Relaxed surfaces of WS2 (R3m)

Miller indices refer to the conventional cell with roughly a = 3.2 Å, c = 18.5 Å. A slab's termination, or an adsorbate's site, needn't be the most stable one. Unless it was free, the lattice is the bulk crystal's, which may come from another functional.

A (0001) slab (6 S and 3 W atoms), relaxed in r2SCAN+rVV10 with the first 3 atoms held:
9
Lattice="3.1236 0 0 -1.5618 2.7051 0 0 0 29.735" pbc="T T F"
S 0 1.803 13.309
W 1.562 0.902 14.867
S 0 1.803 16.426
S 0 0 7.006
W 0 1.803 8.584
S 0 0 10.163
S 1.562 0.902 19.575
W 0 0 21.153
S 1.562 0.902 22.732

A (0001) slab (8 S and 4 W atoms), relaxed in r2SCAN+rVV10 with the first 4 atoms held:
12
Lattice="3.1236 0 0 -1.5618 2.7051 0 0 0 35.6737" pbc="T T F"
W 1.562 0.902 14.867
S 0 1.803 16.426
S 1.562 0.902 19.247
W 0 0 20.806
S 0 0 6.975
W 0 1.803 8.553
S 0 0 10.132
S 0 1.803 13.287
S 1.562 0.902 22.387
S 0 0 25.543
W 0 1.803 27.122
S 0 0 28.701
